Relaxed structures: R-3 Ba2BiSbO6(01-12) on Fd-3m Si(100)

2 cells of Ba2BiSbO6(01-12) on 5 of Si(100), with [20-2-1] along [01-3]; the film is strained by +1.0% and +0.1% in the plane and +0.0% along its normal. The learned potential PET-MAD placed the film on the substrate, for up to three pairs of terminations. DFT then relaxed up to 6 Å on each side of the interface, with the rest of the substrate held and the rest of the film rigid, and the same atoms of each slab alone.

The interface (20 Ba, 10 Bi, 10 H, 60 O, 10 Sb and 85 Si atoms), relaxed in r2SCAN+rVV10:
195
Lattice="3.8403 7.6806 0 -7.6806 3.8403 0 0 0 60.48" pbc="T T F"
H -1.918 1.659 7.606
H -5.758 5.5 7.606
H -1.918 5.5 7.606
H 1.923 5.5 7.606
H -1.918 9.34 7.606
H -5.766 3.691 8.756
H -1.926 3.691 8.756
H -5.766 7.531 8.756
H -1.926 7.531 8.756
H 1.915 7.531 8.756
Si -1.92 2.223 8.98
Si -5.761 6.063 8.98
Si -1.92 6.063 8.98
Si 1.92 6.063 8.98
Si -1.92 9.904 8.98
Si -0.001 1.895 10.271
Si -3.842 5.736 10.271
Si -0.001 5.736 10.271
Si -3.842 9.576 10.271
Si -0.001 9.576 10.271
Si -3.84 3.818 11.628
Si 0 3.818 11.628
Si -3.84 7.658 11.628
Si 0 7.658 11.628
Si -3.84 11.498 11.628
Si -5.761 3.842 12.984
Si -1.921 3.842 12.984
Si 1.92 3.842 12.984
Si -1.921 7.683 12.984
Si 1.92 7.683 12.984
Si -1.92 1.92 14.338
Si -5.76 5.76 14.338
Si -1.92 5.76 14.338
Si 1.92 5.76 14.338
Si -1.92 9.601 14.338
Si -3.84 1.92 15.696
Si 0 1.92 15.696
Si -3.84 5.76 15.696
Si 0 5.76 15.696
Si -3.84 9.601 15.696
Si 0 0 17.054
Si -3.84 3.84 17.054
Si 0 3.84 17.054
Si -3.84 7.681 17.054
Si 0 7.681 17.054
Si -5.76 3.84 18.412
Si -1.92 3.84 18.412
Si 1.92 3.84 18.412
Si -1.92 7.681 18.412
Si 1.92 7.681 18.412
Si -1.92 1.92 19.769
Si -5.76 5.76 19.769
Si -1.92 5.76 19.769
Si 1.92 5.76 19.769
Si -1.92 9.601 19.769
Si -3.84 1.92 21.127
Si 0 1.92 21.127
Si -3.84 5.76 21.127
Si 0 5.76 21.127
Si -3.84 9.601 21.127
Si 0 0 22.485
Si -3.84 3.84 22.485
Si 0 3.84 22.485
Si -3.84 7.681 22.485
Si 0 7.681 22.485
Si -5.76 3.84 23.843
Si -1.92 3.84 23.843
Si 1.92 3.84 23.843
Si -1.92 7.681 23.843
Si 1.92 7.681 23.843
Si -1.92 1.92 25.2
Si -5.76 5.76 25.2
Si -1.92 5.76 25.2
Si 1.92 5.76 25.2
Si -1.92 9.601 25.2
Si -0.009 2.001 26.526
Si -3.83 5.655 26.532
Si -3.814 9.661 26.545
Si -0.015 5.741 26.629
Si -0.02 9.567 26.57
Si -3.707 7.638 27.74
Si -7.604 3.98 27.904
Si -3.818 3.756 27.978
Si -0.096 3.808 28.036
Si -0.013 7.68 27.989
Si -5.647 7.611 29.075
Si -1.973 7.63 29.336
Si 1.96 7.887 29.268
Si -5.739 3.965 29.37
Si -2.011 3.648 29.495
Si -4.701 9.681 29.498
Si -2.637 9.621 30.518
Si -4.803 5.996 30.554
Si -2.359 5.712 30.677
Si -1.558 1.626 31.168
O 0.871 8.764 32.035
O -5.346 6.446 32.054
Ba 1.395 5.347 32.233
Ba -4.174 3.433 32.32
O -0.218 6.587 33.928
Bi -3.269 10.263 33.931
Bi -1.39 4.54 33.99
O 2.374 7.306 33.964
O -6.03 4.577 34.084
O -3.457 5.394 34.137
Sb -5.195 6.386 34.076
O -4.344 8.191 34.122
Sb 0.672 8.357 34.062
O 0.766 3.542 34.208
O -1.068 9.307 34.205
O -2.339 2.495 34.366
O -5.127 6.299 36.042
Ba -2.29 7.418 36.004
O 0.73 8.113 36.021
Ba -0.347 1.618 36.05
Ba 1.543 5.442 36.138
Ba -4.245 3.543 36.17
O -1.35 4.774 36.179
O -3.29 10.437 36.178
O 0.374 3.399 38.023
O -1.546 9.159 38.023
O -2.409 2.846 38.066
O -4.329 8.606 38.066
Sb -1.29 4.502 38.23
Bi -5.13 6.422 38.229
Bi 0.63 8.342 38.229
Sb -3.21 10.262 38.23
O -5.935 4.241 38.397
O -2.956 5.601 38.435
O -0.174 6.161 38.397
O 2.805 7.521 38.435
O -1.19 4.248 40.209
O -3.111 10.008 40.209
Ba -0.315 1.628 40.371
Ba -4.133 3.551 40.358
Ba 1.627 5.471 40.358
Ba -2.235 7.388 40.371
O -5.178 6.692 40.522
O 0.583 8.612 40.522
O -6.2 4.783 42.337
O -3.417 5.336 42.294
O -0.44 6.703 42.337
O 2.343 7.256 42.294
Bi -1.24 4.518 42.5
Sb -5.08 6.439 42.501
Sb 0.68 8.359 42.501
Bi -3.161 10.279 42.5
O -2.045 2.337 42.668
O 0.934 3.697 42.706
O -3.965 8.098 42.668
O -0.986 9.458 42.706
O -4.981 6.184 44.48
O 0.779 8.105 44.48
Ba -0.243 1.647 44.629
Ba -4.106 3.565 44.642
Ba 1.655 5.485 44.642
Ba -2.163 7.407 44.629
O -1.288 4.788 44.793
O -3.208 10.548 44.793
O -2.31 2.879 46.608
O 0.473 3.432 46.566
O -4.23 8.639 46.608
O -1.447 9.193 46.566
Sb -1.19 4.535 46.772
Bi -5.031 6.455 46.772
Bi 0.729 8.375 46.772
Sb -3.111 10.295 46.772
O -5.836 4.274 46.939
O -0.075 6.194 46.939
O -2.856 5.634 46.977
O 2.904 7.554 46.977
Ba -4.018 3.561 48.845
O -1.093 4.273 48.823
Ba 1.743 5.481 48.845
O -3.013 10.034 48.823
Ba -0.19 1.649 48.976
O -5.105 6.677 48.988
Ba -2.11 7.41 48.976
O 0.655 8.597 48.988
O -5.847 4.611 50.67
O -3.236 5.468 50.657
O -0.086 6.531 50.67
O 2.525 7.389 50.657
O -2.245 2.549 50.984
O 0.908 3.629 50.999
Bi -1.161 4.53 50.956
Sb -5.008 6.466 50.978
O -4.165 8.309 50.984
Sb 0.753 8.387 50.978
O -1.012 9.39 50.999
Bi -3.081 10.29 50.956
Ba -4.089 3.727 52.669
Ba 1.671 5.647 52.669
O -4.893 6.142 52.859
O 0.868 8.062 52.859

The strained slab of R-3 Ba2BiSbO6(01-12) alone (20 Ba, 10 Bi, 60 O and 10 Sb atoms), relaxed in r2SCAN+rVV10:
100
Lattice="3.8403 7.6806 0 -7.6806 3.8403 0 0 0 34.56" pbc="T T F"
O -5.277 6.742 6.944
O 0.485 8.664 6.944
Ba -4.166 3.388 7.124
Ba 1.595 5.308 7.124
Bi -1.326 4.49 8.828
O -6.001 4.561 8.807
O -3.398 5.388 8.785
Sb -5.159 6.402 8.818
O -0.24 6.48 8.804
O 2.363 7.308 8.786
Sb 0.601 8.322 8.818
Bi -3.246 10.25 8.828
O -2.394 2.499 9.124
O 0.748 3.559 9.14
O -4.314 8.26 9.121
O -1.172 9.319 9.139
Ba -0.376 1.613 10.808
O -5.054 6.202 10.804
Ba -2.297 7.374 10.808
O 0.703 8.12 10.804
Ba -4.227 3.544 10.945
O -1.391 4.73 10.948
Ba 1.534 5.464 10.945
O -3.311 10.489 10.948
O -2.416 2.833 12.845
O 0.367 3.386 12.803
O -4.336 8.594 12.845
O -1.553 9.147 12.803
Sb -1.297 4.489 13.01
Bi -5.137 6.409 13.009
Bi 0.623 8.329 13.009
Sb -3.217 10.249 13.01
O -5.942 4.228 13.177
O -2.962 5.588 13.215
O -0.181 6.148 13.177
O 2.798 7.508 13.215
O -1.197 4.235 14.989
O -3.118 9.995 14.989
Ba -4.14 3.538 15.138
Ba 1.62 5.458 15.138
Ba -0.322 1.615 15.151
Ba -2.242 7.376 15.151
O -5.185 6.679 15.302
O 0.576 8.599 15.302
O -6.207 4.77 17.117
O -3.424 5.323 17.074
O -0.447 6.69 17.117
O 2.336 7.243 17.074
Bi -1.247 4.506 17.28
Sb -5.087 6.426 17.281
Sb 0.673 8.346 17.281
Bi -3.168 10.266 17.28
O -2.052 2.325 17.448
O -3.972 8.085 17.448
O 0.927 3.684 17.486
O -0.993 9.445 17.486
O -4.988 6.172 19.26
O 0.772 8.092 19.26
Ba -0.25 1.634 19.409
Ba -4.113 3.552 19.422
Ba 1.648 5.472 19.422
Ba -2.17 7.395 19.409
O -1.295 4.775 19.573
O -3.215 10.536 19.573
O 0.466 3.419 21.346
O -1.454 9.18 21.346
O -2.317 2.866 21.388
O -4.237 8.627 21.388
Sb -1.198 4.522 21.552
Bi -5.038 6.442 21.552
Bi 0.722 8.362 21.552
Sb -3.118 10.283 21.552
O -5.843 4.261 21.719
O -0.082 6.181 21.719
O -2.863 5.621 21.757
O 2.897 7.541 21.757
Ba -4.024 3.548 23.625
O -1.1 4.26 23.603
Ba 1.736 5.468 23.625
O -3.02 10.021 23.603
Ba -0.197 1.636 23.756
O -5.112 6.664 23.768
Ba -2.117 7.397 23.756
O 0.648 8.584 23.768
O -5.854 4.598 25.45
O -3.243 5.456 25.437
O -0.093 6.518 25.45
O 2.518 7.376 25.437
Bi -1.168 4.517 25.735
Bi -3.088 10.277 25.735
O -2.252 2.536 25.764
O 0.901 3.616 25.779
Sb -5.015 6.454 25.758
O -4.172 8.296 25.764
Sb 0.746 8.374 25.758
O -1.019 9.377 25.779
Ba -4.096 3.714 27.449
Ba 1.664 5.634 27.449
O -4.9 6.129 27.639
O 0.861 8.049 27.639

The interface (20 Ba, 10 Bi, 10 H, 60 O, 10 Sb and 85 Si atoms), relaxed in r2SCAN+rVV10:
195
Lattice="3.8403 7.6806 0 -7.6806 3.8403 0 0 0 60.48" pbc="T T F"
H -1.918 1.659 7.6
H -5.758 5.5 7.6
H -1.918 5.5 7.6
H 1.923 5.5 7.6
H -1.918 9.34 7.6
H -5.766 3.691 8.75
H -1.926 3.691 8.75
H -5.766 7.531 8.75
H -1.926 7.531 8.75
H 1.915 7.531 8.75
Si -1.92 2.223 8.974
Si -5.761 6.063 8.974
Si -1.92 6.063 8.974
Si 1.92 6.063 8.974
Si -1.92 9.904 8.974
Si -0.001 1.895 10.265
Si -3.842 5.736 10.265
Si -0.001 5.736 10.265
Si -3.842 9.576 10.265
Si -0.001 9.576 10.265
Si -3.84 3.818 11.621
Si 0 3.818 11.621
Si -3.84 7.658 11.621
Si 0 7.658 11.621
Si -3.84 11.498 11.621
Si -5.761 3.842 12.978
Si -1.921 3.842 12.978
Si 1.92 3.842 12.978
Si -1.921 7.683 12.978
Si 1.92 7.683 12.978
Si -1.92 1.92 14.332
Si -5.76 5.76 14.332
Si -1.92 5.76 14.332
Si 1.92 5.76 14.332
Si -1.92 9.601 14.332
Si -3.84 1.92 15.69
Si 0 1.92 15.69
Si -3.84 5.76 15.69
Si 0 5.76 15.69
Si -3.84 9.601 15.69
Si 0 0 17.048
Si -3.84 3.84 17.048
Si 0 3.84 17.048
Si -3.84 7.681 17.048
Si 0 7.681 17.048
Si -5.76 3.84 18.405
Si -1.92 3.84 18.405
Si 1.92 3.84 18.405
Si -1.92 7.681 18.405
Si 1.92 7.681 18.405
Si -1.92 1.92 19.763
Si -5.76 5.76 19.763
Si -1.92 5.76 19.763
Si 1.92 5.76 19.763
Si -1.92 9.601 19.763
Si -3.84 1.92 21.121
Si 0 1.92 21.121
Si -3.84 5.76 21.121
Si 0 5.76 21.121
Si -3.84 9.601 21.121
Si 0 0 22.479
Si -3.84 3.84 22.479
Si 0 3.84 22.479
Si -3.84 7.681 22.479
Si 0 7.681 22.479
Si -5.76 3.84 23.836
Si -1.92 3.84 23.836
Si 1.92 3.84 23.836
Si -1.92 7.681 23.836
Si 1.92 7.681 23.836
Si -1.92 1.92 25.194
Si -5.76 5.76 25.194
Si -1.92 5.76 25.194
Si 1.92 5.76 25.194
Si -1.92 9.601 25.194
Si -3.849 5.835 26.489
Si -0.024 1.949 26.586
Si 0.011 5.695 26.564
Si 0.021 9.53 26.555
Si -3.85 9.678 26.571
Si -3.828 3.874 27.737
Si -3.896 7.736 27.872
Si -0.077 0.064 27.997
Si -0.008 3.823 28.03
Si 0.065 7.563 28.003
Si -5.716 3.982 29.155
Si -2.019 7.421 29.224
Si -2.062 3.953 29.254
Si -5.707 7.644 29.364
Si -1.109 9.518 29.421
Si 1.936 7.579 29.552
Si -2.805 1.984 30.404
Si -5.084 5.683 30.688
Si -2.62 5.734 30.798
Si 1.62 5.614 30.928
O -2.949 2.45 31.987
Ba -0.283 3.365 32.109
O -4.904 8.999 32.096
Ba -2.249 9.38 32.287
Bi -1.131 6.376 33.844
O -6.061 6.721 33.938
O -3.23 7.561 33.926
O -0.284 8.475 33.949
O -1.268 1.601 34.043
Sb -3.065 2.483 34.042
Bi -6.914 4.521 34.027
O -4.829 3.394 34.135
Sb -5.017 8.414 34.07
O -2.063 4.2 34.156
O 0.882 5.442 34.302
O -3.999 10.145 34.412
O -3.037 2.319 36.002
Ba -3.991 5.456 35.984
O -4.923 8.087 36.015
Ba -0.196 3.552 36.109
O -6.883 4.767 36.145
Ba 1.681 7.358 36.071
Ba -2.09 9.226 36.133
O -1.228 6.591 36.154
O -5.212 3.392 38
O -2.234 4.759 38.042
O 0.549 5.312 38
O -4.154 10.519 38.042
Bi -3.035 2.575 38.206
Sb -6.875 4.495 38.207
Sb -1.115 6.415 38.207
Bi -4.955 8.335 38.206
O -0.86 1.753 38.412
O -5.76 6.154 38.374
O -2.78 7.514 38.412
O 0.001 8.074 38.374
O -6.776 4.24 40.186
O -1.015 6.161 40.186
Ba -0.14 3.541 40.348
Ba -3.958 5.463 40.335
Ba 1.803 7.384 40.335
Ba -2.06 9.301 40.348
O -3.083 2.844 40.499
O -5.003 8.604 40.499
O -1.322 1.488 42.271
O -6.025 6.695 42.313
O -3.242 7.249 42.271
O -0.265 8.616 42.313
Sb -2.985 2.591 42.478
Bi -6.826 4.511 42.477
Bi -1.065 6.431 42.477
Sb -4.905 8.351 42.478
O -1.87 4.25 42.645
O -3.79 10.011 42.645
O -4.651 3.69 42.683
O 1.109 5.61 42.683
O -2.886 2.337 44.457
O -4.806 8.097 44.457
Ba -0.068 3.56 44.606
Ba -3.931 5.478 44.619
Ba 1.83 7.398 44.619
Ba -1.988 9.32 44.606
O -6.873 4.781 44.77
O -1.113 6.701 44.77
O -5.113 3.425 46.542
O 0.648 5.345 46.542
O -2.135 4.792 46.585
O -4.055 10.552 46.585
Bi -2.936 2.608 46.748
Sb -6.776 4.528 46.749
Sb -1.015 6.448 46.749
Bi -4.856 8.368 46.748
O -5.661 6.187 46.916
O 0.1 8.107 46.916
O -0.761 1.786 46.954
O -2.681 7.547 46.954
Ba -0.018 3.586 48.83
O -6.725 4.274 48.798
O -0.965 6.195 48.798
Ba -1.938 9.346 48.83
Ba -3.833 5.506 48.939
Ba 1.928 7.426 48.939
O -2.9 2.896 48.965
O -4.82 8.656 48.965
O -5.798 6.613 50.593
O -0.038 8.533 50.593
O -1.052 1.753 50.706
O -2.972 7.513 50.706
O -4.741 3.462 50.877
Bi -6.716 4.509 50.931
O 1.019 5.382 50.877
Bi -0.955 6.429 50.931
Sb -2.864 2.613 50.951
O -1.828 4.361 51.028
Sb -4.784 8.373 50.951
O -3.748 10.121 51.028
Ba 0.221 3.558 52.657
Ba -1.699 9.318 52.657
O -3.053 2.378 52.84
O -4.973 8.138 52.84

The strained slab of R-3 Ba2BiSbO6(01-12) alone (20 Ba, 10 Bi, 60 O and 10 Sb atoms), relaxed in r2SCAN+rVV10:
100
Lattice="3.8403 7.6806 0 -7.6806 3.8403 0 0 0 34.56" pbc="T T F"
O -3.371 2.651 6.94
O -5.293 8.411 6.94
Ba -0.039 3.68 7.122
Ba -1.958 9.441 7.122
O -1.181 1.791 8.715
O -3.102 7.552 8.713
Sb -3.048 2.599 8.819
Bi -6.898 4.537 8.826
Bi -1.137 6.457 8.826
Sb -4.968 8.359 8.819
O -5.993 6.575 8.938
O -0.232 8.496 8.937
O -2.075 4.362 9.021
O -3.996 10.123 9.02
O -4.898 3.429 9.188
O 0.862 5.349 9.188
O -2.863 2.391 10.801
Ba -4.033 5.457 10.82
Ba 1.728 7.378 10.82
O -4.782 8.151 10.801
Ba -0.219 3.518 10.937
O -7.018 4.693 10.948
O -1.258 6.614 10.948
Ba -2.139 9.279 10.937
O -5.229 3.391 12.802
O -2.251 4.758 12.845
O 0.532 5.311 12.802
O -4.171 10.519 12.845
Bi -3.052 2.574 13.008
Sb -6.892 4.494 13.009
Sb -1.131 6.414 13.009
Bi -4.972 8.334 13.008
O -0.877 1.753 13.214
O -5.777 6.153 13.176
O -2.797 7.513 13.214
O -0.016 8.074 13.176
O -6.793 4.24 14.988
O -1.032 6.16 14.988
Ba -3.975 5.463 15.137
Ba 1.786 7.383 15.137
Ba -0.157 3.54 15.15
Ba -2.077 9.301 15.15
O -3.099 2.844 15.301
O -5.02 8.604 15.301
O -1.339 1.488 17.073
O -6.042 6.695 17.116
O -3.259 7.248 17.073
O -0.281 8.615 17.116
Sb -3.002 2.59 17.28
Bi -6.843 4.511 17.279
Bi -1.082 6.431 17.279
Sb -4.922 8.351 17.28
O -1.887 4.25 17.447
O -3.807 10.01 17.447
O -4.668 3.689 17.485
O 1.092 5.609 17.485
O -2.903 2.336 19.259
O -4.823 8.097 19.259
Ba -0.085 3.559 19.408
Ba -3.948 5.477 19.421
Ba 1.813 7.397 19.421
Ba -2.005 9.32 19.408
O -6.89 4.78 19.572
O -1.13 6.7 19.572
O -5.13 3.424 21.345
O 0.631 5.344 21.345
O -2.152 4.791 21.387
O -4.072 10.552 21.387
Bi -2.953 2.607 21.551
Sb -6.793 4.527 21.551
Sb -1.032 6.447 21.551
Bi -4.873 8.367 21.551
O -5.678 6.186 21.718
O 0.083 8.107 21.718
O -0.778 1.786 21.756
O -2.698 7.546 21.756
Ba -0.035 3.585 23.632
O -6.742 4.274 23.6
O -0.982 6.194 23.6
Ba -1.955 9.346 23.632
Ba -3.85 5.505 23.741
Ba 1.911 7.426 23.741
O -2.917 2.895 23.767
O -4.837 8.656 23.767
O -5.815 6.612 25.395
O -0.054 8.532 25.395
O -1.069 1.753 25.508
O -2.989 7.513 25.508
O -4.758 3.461 25.68
Bi -6.733 4.509 25.733
O 1.002 5.382 25.68
Bi -0.972 6.429 25.733
Sb -2.881 2.612 25.753
O -1.845 4.36 25.831
Sb -4.801 8.373 25.753
O -3.765 10.121 25.831
Ba 0.204 3.557 27.459
Ba -1.716 9.318 27.459
O -3.07 2.377 27.642
O -4.99 8.138 27.642
